Relaxed point defects in LiBC (P63/mmc)

Each is one defect in a periodic cell, named by the atoms that it adds and removes. Nearby atoms may have rearranged, and its site needn't be the most stable one. Unless it was free, the lattice is the bulk crystal's, which may come from another functional.

One interstitial H atom (B32C32HLi32, charge +1), loosely relaxed in HSE06:
97
Lattice="0 -9.491 0 -5.4796 -4.7455 -7.0026 5.4796 -4.7455 -7.0026" pbc="T T T"
B -0.011 -17.414 -12.251
B 1.357 -15.039 -12.259
C 1.35 -13.457 -12.262
B -0.01 -12.667 -12.265
C -0.018 -11.083 -12.262
B 1.359 -10.295 -12.264
C -0.019 -15.83 -12.249
C 1.352 -8.712 -12.249
Li -1.411 -16.591 -10.554
Li 1.407 -16.595 -10.556
Li -0.002 -9.547 -10.561
Li 0.004 -14.229 -10.536
Li -1.375 -11.875 -10.523
Li 1.384 -11.873 -10.528
C -4.08 -15.032 -8.764
C -1.337 -15.02 -8.779
C 1.4 -15.02 -8.781
B -4.087 -13.445 -8.765
B -1.346 -13.435 -8.77
B 1.395 -13.435 -8.77
C -2.71 -12.655 -8.764
C 2.773 -12.653 -8.763
C 0.031 -12.646 -8.763
B -2.722 -11.075 -8.769
B 0.022 -11.071 -8.774
B 2.771 -11.074 -8.77
C -4.08 -10.285 -8.765
C -1.346 -10.281 -8.781
C 1.407 -10.282 -8.78
B -4.09 -8.705 -8.77
B -1.391 -8.722 -8.783
B 1.44 -8.726 -8.783
C -2.715 -7.91 -8.772
C 2.777 -7.916 -8.771
B -2.721 -6.322 -8.773
B 0.024 -6.273 -8.787
B 2.766 -6.326 -8.775
C 0.029 -7.907 -8.696
H 0.044 -7.916 -7.57
Li -2.745 -14.224 -7.012
Li 0.004 -14.231 -7.006
Li 2.757 -14.223 -7.011
Li -4.109 -11.869 -7.013
Li -1.379 -11.889 -7.012
Li 1.388 -11.884 -7.009
Li 4.123 -11.869 -7.012
Li -2.75 -9.503 -7.009
Li 2.763 -9.505 -7.005
Li -4.122 -7.124 -7.013
Li 4.134 -7.128 -7.015
Li -0.008 -9.632 -6.927
Li -1.478 -7.067 -6.944
Li 1.49 -7.054 -6.943
B -2.75 -12.667 -5.255
B -0.009 -12.666 -5.264
B 2.726 -12.666 -5.258
C -2.762 -11.085 -5.252
C -0.019 -11.084 -5.263
C 2.726 -11.085 -5.254
B -1.386 -10.295 -5.258
B 1.363 -10.298 -5.26
B 4.101 -10.292 -5.259
C -1.39 -8.713 -5.275
C 1.353 -8.714 -5.278
C 4.093 -8.71 -5.262
B -2.756 -7.922 -5.263
B -0.01 -7.922 -5.28
B 2.733 -7.924 -5.264
C -2.758 -6.338 -5.268
C -0.019 -6.337 -5.283
C 2.724 -6.338 -5.266
B -1.379 -5.543 -5.267
B 1.359 -5.546 -5.267
B 4.099 -5.548 -5.263
C -1.386 -3.964 -5.264
C 1.35 -3.966 -5.265
C 4.09 -3.966 -5.249
Li 1.363 -11.872 -3.516
Li -2.733 -9.488 -3.516
Li 0.004 -9.493 -3.516
Li 2.744 -9.488 -3.514
Li -1.356 -7.126 -3.513
Li 1.372 -7.125 -3.513
Li -2.715 -4.764 -3.534
Li 0.009 -4.751 -3.513
Li 2.733 -4.762 -3.528
Li -1.352 -2.383 -3.516
C -1.341 -10.285 -1.762
B -1.348 -8.701 -1.761
C 0.031 -7.913 -1.763
B 0.025 -6.331 -1.762
C -1.336 -5.54 -1.765
B -1.339 -3.96 -1.767
C 0.032 -3.168 -1.769
B 0.022 -1.585 -1.763
Li 0.005 -9.493 -0.005
Li 0.01 -4.754 -0.014

One interstitial H atom (B32C32HLi32, atomic moments summing to 0.5 μB), relaxed in HSE06:
97
Lattice="0 -9.491 0 -5.4796 -4.7455 -7.0026 5.4796 -4.7455 -7.0026" pbc="T T T"
B -0.017 -17.407 -12.269
C -0.022 -15.825 -12.256
B 1.354 -15.031 -12.26
C 1.349 -13.451 -12.257
B -0.015 -12.664 -12.25
C -0.024 -11.081 -12.251
B 1.354 -10.292 -12.265
Li 1.377 -16.533 -10.525
Li -0.004 -14.238 -10.495
Li -1.372 -11.871 -10.501
Li 1.373 -11.87 -10.483
Li -0.066 -9.539 -10.531
Li -1.375 -7.111 -10.49
H 1.357 -8.697 -10.131
B 1.387 -8.697 -8.854
C -4.087 -15.021 -8.753
B -4.093 -13.437 -8.755
C -2.716 -12.647 -8.757
B -2.723 -11.063 -8.755
C -4.088 -10.274 -8.756
C -1.354 -15.019 -8.747
C 1.394 -15.027 -8.747
B 1.386 -13.45 -8.744
B -1.357 -13.44 -8.75
C 0.022 -12.659 -8.744
C 2.765 -12.662 -8.742
B 0.022 -11.078 -8.735
B 2.755 -11.082 -8.735
C -1.347 -10.278 -8.748
C 1.395 -10.316 -8.696
B -4.094 -8.692 -8.747
B -1.362 -8.688 -8.736
C -2.723 -7.901 -8.744
C -0.01 -7.886 -8.693
C 2.792 -7.89 -8.697
B -2.727 -6.319 -8.748
B 0.005 -6.318 -8.736
B 2.767 -6.324 -8.735
Li -2.736 -14.235 -7.011
Li -4.107 -11.859 -7.016
Li -1.369 -11.863 -7.003
Li 1.372 -11.878 -6.998
Li 4.109 -11.862 -7.005
Li -2.738 -9.489 -6.999
Li 0.021 -9.491 -7.024
Li 2.727 -9.481 -7.031
Li 5.479 -9.492 -7.002
Li -4.11 -7.121 -7.006
Li -1.379 -7.112 -6.996
Li 1.383 -7.139 -7.026
Li 4.117 -7.115 -6.997
Li 0.003 -4.748 -6.999
Li 2.742 -4.747 -7.002
B -2.754 -12.66 -5.266
C -2.762 -11.078 -5.256
B -1.382 -10.289 -5.251
B 1.354 -10.291 -5.255
B 4.094 -10.289 -5.251
C 1.348 -8.708 -5.262
B -0.015 -7.919 -5.257
B 2.724 -7.918 -5.258
C -0.022 -6.335 -5.254
C 2.717 -6.335 -5.254
B -1.38 -5.545 -5.254
B 1.355 -5.546 -5.253
B 4.091 -5.547 -5.255
C -4.132 -3.961 -5.296
C -1.394 -3.961 -5.253
C 4.087 -3.962 -5.253
B -0.015 -12.664 -5.246
B 2.725 -12.662 -5.246
C -0.023 -11.082 -5.247
C 2.718 -11.08 -5.247
C -1.393 -8.707 -5.248
C 4.087 -8.707 -5.248
B -2.754 -7.915 -5.247
C -2.762 -6.332 -5.249
C 1.348 -3.962 -5.241
Li -2.73 -9.492 -3.49
Li 0.003 -9.493 -3.5
Li 2.738 -9.49 -3.503
Li -1.365 -7.125 -3.495
Li 1.371 -7.121 -3.503
Li -2.671 -4.786 -3.514
Li 0.009 -4.743 -3.493
Li 2.73 -4.74 -3.497
Li -1.366 -2.37 -3.486
Li 1.37 -2.372 -3.494
C 0.024 -7.904 -1.755
B 0.015 -6.319 -1.753
C -1.34 -10.276 -1.747
B -1.349 -8.697 -1.747
C -1.345 -5.533 -1.749
B -1.348 -3.941 -1.733
C 0.028 -3.157 -1.74
B 0.019 -1.575 -1.745
Li 0.001 -9.493 -0.012

One interstitial H atom (B32C32HLi32, charge -1), loosely relaxed in HSE06:
97
Lattice="0 -9.491 0 -5.4796 -4.7455 -7.0026 5.4796 -4.7455 -7.0026" pbc="T T T"
Li 0.001 -14.237 -14
B -0.014 -17.404 -12.298
C -0.023 -15.819 -12.258
B 1.354 -15.031 -12.26
C 1.345 -13.447 -12.261
B -0.016 -12.66 -12.244
C -0.024 -11.074 -12.246
Li 1.36 -16.571 -10.51
Li 2.74 -14.252 -10.482
Li -2.736 -14.238 -10.501
Li 0.002 -14.237 -10.48
Li -1.362 -11.854 -10.483
Li 1.372 -11.86 -10.465
Li -2.74 -9.487 -10.491
Li -0.035 -9.504 -10.5
Li -1.354 -7.117 -10.466
H 1.414 -8.712 -10.145
B 1.394 -8.704 -8.913
C -4.088 -15.019 -8.761
B -4.099 -13.436 -8.762
B -1.356 -13.439 -8.754
C -2.72 -12.652 -8.76
B -2.718 -11.063 -8.757
C -4.087 -10.275 -8.757
C -1.362 -15.018 -8.747
C 1.392 -15.031 -8.743
B 1.385 -13.463 -8.743
C 0.021 -12.664 -8.74
C 2.763 -12.673 -8.737
B 0.025 -11.08 -8.721
B 2.747 -11.09 -8.718
C -1.353 -10.28 -8.749
C 1.393 -10.334 -8.674
B -4.096 -8.693 -8.748
B -1.355 -8.679 -8.725
B 4.135 -8.681 -8.718
C -2.727 -7.902 -8.741
C -0.021 -7.883 -8.684
C 2.804 -7.89 -8.672
B -2.728 -6.322 -8.749
B -0.002 -6.328 -8.721
B 2.772 -6.333 -8.716
Li 0.028 -9.474 -7.053
Li -2.739 -14.232 -7.02
Li 0.006 -14.238 -7.01
Li -4.109 -11.864 -7.025
Li -1.363 -11.854 -7.017
Li 1.37 -11.869 -7.007
Li 4.104 -11.858 -7.012
Li -2.734 -9.488 -7.002
Li 2.712 -9.479 -7.049
Li 1.372 -7.153 -7.047
Li -4.107 -7.124 -7.009
Li -1.359 -7.117 -7.016
Li 4.11 -7.115 -6.995
Li 2.739 -4.754 -7.003
C -4.139 -3.959 -5.377
B -2.763 -12.665 -5.297
C -2.766 -11.082 -5.254
B 1.353 -10.29 -5.253
C 1.342 -8.707 -5.254
B 2.722 -7.917 -5.255
C 2.715 -6.336 -5.251
B -4.126 -5.539 -5.287
B -1.385 -5.545 -5.258
B 4.09 -5.543 -5.252
C -1.396 -3.961 -5.256
C 4.088 -3.961 -5.258
B -0.018 -12.661 -5.242
B 2.726 -12.661 -5.242
C -0.026 -11.078 -5.248
C 2.714 -11.079 -5.248
B -1.387 -10.289 -5.248
B 4.09 -10.286 -5.249
C -1.393 -8.707 -5.24
C 4.086 -8.705 -5.242
B -2.754 -7.916 -5.242
B -0.017 -7.914 -5.25
C -2.764 -6.334 -5.245
C -0.023 -6.332 -5.25
B 1.355 -5.544 -5.249
C 1.346 -3.958 -5.23
Li 0 -9.494 -3.496
Li -1.368 -7.124 -3.485
Li 1.368 -7.121 -3.5
Li -2.678 -4.791 -3.5
Li 0.005 -4.74 -3.487
Li -1.378 -2.375 -3.476
Li 1.374 -2.37 -3.489
B -1.348 -8.698 -1.754
C 0.021 -7.9 -1.765
B 0.011 -6.311 -1.756
C -1.342 -10.278 -1.75
C -1.348 -5.534 -1.744
C 0.033 -3.151 -1.735
B 0.021 -1.57 -1.747
Li 0.007 -9.486 -0.021
